Relaxed crystal structures

YZr2N3 (Immm), relaxed in r2SCAN:
{"group": "Immm", "cell": {"a": 3.295, "b": 4.684, "c": 9.927}, "sites": [["Y", "2a", 0, 0, 0], ["Zr", "4i", 0, 0, 0.3341], ["N", "2d", 0.5, 0, 0.5], ["N", "4j", 0.5, 0, 0.1748]]}

YTi2N3 (Immm), relaxed in r2SCAN:
{"group": "Immm", "cell": {"a": 3.111, "b": 4.525, "c": 9.451}, "sites": [["Y", "2a", 0, 0, 0], ["Ti", "4i", 0, 0, 0.3324], ["N", "2d", 0.5, 0, 0.5], ["N", "4j", 0.5, 0, 0.1844]]}
